Relaxed structures: I4/mmm NbGa3(001) on Fm-3m Cu(100)

4 cells of NbGa3(001) on 9 of Cu(100), with [010] along [011]; the film is strained by +0.2% and +0.2% in the plane and +0.0% along its normal. The learned potential PET-MAD placed the film on the substrate, for up to three pairs of terminations. DFT then relaxed up to 6 Å on each side of the interface, with the rest of the substrate held and the rest of the film rigid, and the same atoms of each slab alone.

The interface (63 Cu, 36 Ga and 12 Nb atoms), relaxed in r2SCAN+rVV10:
111
Lattice="7.5718 0 0 0 7.5718 0 0 0 38.4" pbc="T T F"
Cu 0 2.523 7.306
Cu 2.524 2.523 7.306
Cu 5.048 2.523 7.306
Cu 0 5.047 7.306
Cu 2.524 5.047 7.306
Cu 5.048 5.047 7.306
Cu 0 7.57 7.306
Cu 2.524 7.57 7.306
Cu 5.048 7.57 7.306
Cu 1.261 1.261 9.024
Cu 3.785 1.261 9.024
Cu 6.309 1.261 9.024
Cu 1.261 3.784 9.024
Cu 3.785 3.784 9.024
Cu 6.309 3.784 9.024
Cu 1.261 6.308 9.024
Cu 3.785 6.308 9.024
Cu 6.309 6.308 9.024
Cu 0.001 0.001 10.801
Cu 2.525 0.001 10.801
Cu 5.048 0.001 10.801
Cu 0.001 2.525 10.801
Cu 2.525 2.525 10.801
Cu 5.048 2.525 10.801
Cu 0.001 5.049 10.801
Cu 2.525 5.049 10.801
Cu 5.048 5.049 10.801
Cu 1.262 1.262 12.555
Cu 3.786 1.262 12.555
Cu 6.31 1.262 12.555
Cu 1.262 3.786 12.555
Cu 3.786 3.786 12.555
Cu 6.31 3.786 12.555
Cu 1.262 6.31 12.555
Cu 3.786 6.31 12.555
Cu 6.31 6.31 12.555
Cu 0.001 0 14.331
Cu 0.001 2.525 14.331
Cu 2.51 2.539 14.328
Cu 5.064 2.539 14.328
Cu 0 5.048 14.342
Cu 2.523 5.048 14.331
Cu 5.048 5.048 14.331
Cu 2.51 7.556 14.328
Cu 5.064 7.557 14.328
Cu 3.788 1.261 15.994
Cu 1.234 1.262 16.103
Cu 6.341 1.262 16.106
Cu 1.257 3.792 16.12
Cu 3.786 3.815 16.104
Cu 6.316 3.791 16.118
Cu 1.257 6.304 16.119
Cu 3.786 6.28 16.105
Cu 6.316 6.305 16.117
Cu 2.55 0.025 17.791
Cu 5.027 0.022 17.793
Cu 2.551 2.497 17.79
Cu 5.026 2.5 17.792
Cu 5.11 5.047 17.948
Cu 7.567 5.05 17.877
Cu 0.003 2.588 17.954
Cu 2.459 5.047 17.957
Cu 0.003 7.509 17.951
Ga 3.801 1.257 19.709
Ga 0.017 1.257 20.014
Ga 3.8 5.042 20.014
Nb 1.876 3.182 20.224
Nb 5.73 3.185 20.221
Ga 0.019 5.041 20.218
Nb 1.875 6.901 20.223
Nb 5.731 6.899 20.22
Ga 1.928 1.256 22.302
Ga 5.679 1.256 22.3
Ga 3.804 3.132 22.301
Ga 3.804 6.952 22.3
Ga 0.017 3.129 22.376
Ga 1.93 5.042 22.377
Ga 5.677 5.042 22.376
Ga 0.017 6.954 22.376
Nb 0.018 1.255 24.541
Nb 3.804 1.255 24.544
Ga 1.915 3.144 24.542
Ga 5.693 3.144 24.541
Nb 0.018 5.041 24.541
Nb 3.804 5.041 24.541
Ga 1.915 6.939 24.541
Ga 5.693 6.938 24.541
Ga 0.018 3.151 26.749
Ga 3.804 3.151 26.749
Ga 0.018 6.937 26.749
Ga 3.804 6.937 26.749
Ga 1.909 1.256 26.752
Ga 5.695 1.256 26.752
Ga 1.909 5.042 26.752
Ga 5.695 5.042 26.752
Nb 1.91 3.147 28.849
Nb 5.696 3.147 28.849
Nb 1.91 6.932 28.849
Nb 5.696 6.932 28.849
Ga 0.02 1.255 29.003
Ga 3.805 1.255 29.003
Ga 0.02 5.041 29.003
Ga 3.805 5.041 29.003
Ga 1.908 1.262 31.156
Ga 5.694 1.262 31.156
Ga 0.01 3.154 31.179
Ga 3.796 3.154 31.179
Ga 1.908 5.048 31.156
Ga 5.694 5.048 31.156
Ga 0.01 6.939 31.179
Ga 3.796 6.939 31.179

The strained slab of I4/mmm NbGa3(001) alone (36 Ga and 12 Nb atoms), relaxed in r2SCAN+rVV10:
48
Lattice="7.5718 0 0 0 7.5718 0 0 0 25.6" pbc="T T F"
Ga 0.018 1.256 7.182
Ga 3.803 1.256 7.178
Ga 0.017 5.042 7.19
Ga 3.804 5.042 7.182
Nb 1.912 3.147 7.659
Nb 5.694 3.147 7.659
Nb 1.912 6.936 7.659
Nb 5.695 6.936 7.659
Ga 1.909 1.255 9.68
Ga 5.698 1.255 9.68
Ga 0.018 3.148 9.679
Ga 3.804 3.15 9.681
Ga 1.911 5.041 9.677
Ga 5.696 5.041 9.677
Ga 0.018 6.935 9.679
Ga 3.804 6.932 9.681
Ga 1.911 3.148 11.872
Ga 5.697 3.148 11.872
Ga 1.911 6.934 11.871
Ga 5.697 6.934 11.871
Nb 0.018 1.255 11.957
Nb 3.804 1.255 11.957
Nb 0.018 5.041 11.954
Nb 3.804 5.041 11.957
Ga 1.909 1.256 14.147
Ga 5.695 1.256 14.147
Ga 0.019 3.15 14.145
Ga 3.805 3.15 14.145
Ga 1.909 5.042 14.147
Ga 5.695 5.042 14.147
Ga 0.019 6.936 14.145
Ga 3.805 6.936 14.145
Nb 1.91 3.146 16.244
Nb 5.696 3.146 16.244
Nb 1.91 6.932 16.244
Nb 5.696 6.932 16.244
Ga 0.02 1.255 16.398
Ga 3.806 1.255 16.398
Ga 0.02 5.041 16.398
Ga 3.806 5.041 16.398
Ga 1.908 1.261 18.552
Ga 5.694 1.261 18.552
Ga 0.01 3.153 18.575
Ga 3.796 3.153 18.575
Ga 1.908 5.047 18.552
Ga 5.694 5.047 18.552
Ga 0.01 6.939 18.575
Ga 3.796 6.939 18.575

The interface (63 Cu, 36 Ga and 12 Nb atoms), relaxed in r2SCAN+rVV10:
111
Lattice="7.5718 0 0 0 7.5718 0 0 0 38.4" pbc="T T F"
Cu 0 2.523 7.275
Cu 2.524 2.523 7.275
Cu 5.048 2.523 7.275
Cu 0 5.047 7.275
Cu 2.524 5.047 7.275
Cu 5.048 5.047 7.275
Cu 0 7.57 7.275
Cu 2.524 7.57 7.275
Cu 5.048 7.57 7.275
Cu 1.261 1.261 8.993
Cu 3.785 1.261 8.993
Cu 6.309 1.261 8.993
Cu 1.261 3.784 8.993
Cu 3.785 3.784 8.993
Cu 6.309 3.784 8.993
Cu 1.261 6.308 8.993
Cu 3.785 6.308 8.993
Cu 6.309 6.308 8.993
Cu 0.001 0.001 10.771
Cu 2.525 0.001 10.771
Cu 5.048 0.001 10.771
Cu 0.001 2.525 10.771
Cu 2.525 2.525 10.771
Cu 5.048 2.525 10.771
Cu 0.001 5.049 10.771
Cu 2.525 5.049 10.771
Cu 5.048 5.049 10.771
Cu 1.262 1.262 12.525
Cu 3.786 1.262 12.525
Cu 6.31 1.262 12.525
Cu 1.262 3.786 12.525
Cu 3.786 3.786 12.525
Cu 6.31 3.786 12.525
Cu 1.262 6.31 12.525
Cu 3.786 6.31 12.525
Cu 6.31 6.31 12.525
Cu 2.531 -0.001 14.306
Cu 2.539 2.503 14.284
Cu 5.047 2.514 14.304
Cu 7.553 2.504 14.286
Cu 2.541 5.064 14.28
Cu 5.047 5.054 14.307
Cu 7.551 5.063 14.283
Cu 5.046 7.57 14.298
Cu 7.562 7.571 14.304
Cu 1.257 1.272 16.027
Cu 1.263 3.787 15.971
Cu 3.765 3.78 16.028
Cu 6.322 3.779 16.027
Cu 1.257 6.288 16.029
Cu 3.813 1.238 16.11
Cu 6.28 1.233 16.115
Cu 3.803 6.329 16.103
Cu 6.287 6.335 16.108
Cu 0.015 2.535 17.792
Cu 2.503 2.53 17.802
Cu 5.045 2.576 17.828
Cu 0.005 5.026 17.806
Cu 2.51 5.032 17.821
Cu 5.044 4.993 17.791
Cu 0.051 7.567 17.822
Cu 2.468 7.568 17.796
Cu 5.031 7.549 18.124
Ga 1.217 1.736 19.835
Ga 6.802 3.722 19.841
Ga 3.193 3.721 19.868
Ga 1.214 5.698 19.872
Ga 5.001 1.768 20.068
Ga 5.001 5.675 20.066
Ga 3.169 7.506 20.066
Ga 6.834 7.508 20.067
Ga 1.212 3.716 22
Nb 3.088 1.841 22.081
Nb 6.909 1.842 22.085
Nb 3.09 5.595 22.074
Nb 6.907 5.594 22.079
Ga 5 3.717 22.156
Ga 1.212 7.505 22.155
Ga 4.999 7.505 22.277
Ga 1.211 1.836 24.329
Ga 3.092 3.716 24.328
Ga 6.903 3.716 24.329
Ga 1.211 5.597 24.328
Ga 4.999 1.836 24.355
Ga 4.998 5.598 24.356
Ga 3.093 7.503 24.355
Ga 6.903 7.503 24.355
Nb 1.212 3.717 26.453
Nb 4.997 3.717 26.453
Nb 1.212 7.503 26.453
Nb 4.997 7.503 26.453
Ga 3.106 1.823 26.591
Ga 6.892 1.823 26.591
Ga 3.106 5.609 26.591
Ga 6.892 5.609 26.591
Ga 1.213 1.825 28.704
Ga 4.999 1.825 28.704
Ga 3.106 3.717 28.704
Ga 6.892 3.717 28.704
Ga 1.213 5.611 28.704
Ga 4.999 5.611 28.704
Ga 3.106 7.503 28.704
Ga 6.892 7.503 28.704
Nb 3.106 1.823 30.737
Nb 6.892 1.823 30.737
Nb 3.106 5.609 30.737
Nb 6.892 5.609 30.737
Ga 1.219 3.711 31.221
Ga 5.004 3.711 31.221
Ga 1.219 7.497 31.221
Ga 5.004 7.497 31.221

The strained slab of I4/mmm NbGa3(001) alone (36 Ga and 12 Nb atoms), relaxed in r2SCAN+rVV10:
48
Lattice="7.5718 0 0 0 7.5718 0 0 0 25.6" pbc="T T F"
Ga 1.209 1.814 7.211
Ga 4.987 1.814 7.18
Ga 3.099 3.712 7.196
Ga 6.883 3.701 7.194
Ga 1.201 5.599 7.175
Ga 4.996 5.6 7.218
Ga 3.098 7.487 7.192
Ga 6.884 7.499 7.194
Ga 1.203 3.712 9.325
Ga 4.989 3.7 9.329
Ga 1.203 7.486 9.324
Ga 4.989 7.499 9.326
Nb 3.092 1.813 9.462
Nb 6.885 1.813 9.464
Nb 3.099 5.599 9.463
Nb 6.878 5.599 9.462
Ga 1.202 1.813 11.628
Ga 4.988 1.814 11.629
Ga 3.095 3.706 11.628
Ga 6.881 3.706 11.628
Ga 1.202 5.6 11.629
Ga 4.988 5.599 11.628
Ga 3.095 7.492 11.628
Ga 6.881 7.492 11.628
Nb 1.202 3.706 13.789
Nb 4.988 3.706 13.789
Nb 1.202 7.492 13.789
Nb 4.988 7.492 13.789
Ga 3.097 1.812 13.928
Ga 6.883 1.812 13.928
Ga 3.097 5.598 13.928
Ga 6.883 5.598 13.928
Ga 1.203 1.815 16.04
Ga 4.989 1.815 16.04
Ga 3.096 3.706 16.041
Ga 6.882 3.706 16.041
Ga 1.203 5.6 16.04
Ga 4.989 5.6 16.04
Ga 3.096 7.492 16.041
Ga 6.882 7.492 16.041
Nb 3.097 1.812 18.073
Nb 6.883 1.812 18.073
Nb 3.097 5.598 18.073
Nb 6.883 5.598 18.073
Ga 1.209 3.7 18.557
Ga 4.995 3.7 18.557
Ga 1.209 7.486 18.557
Ga 4.995 7.486 18.557
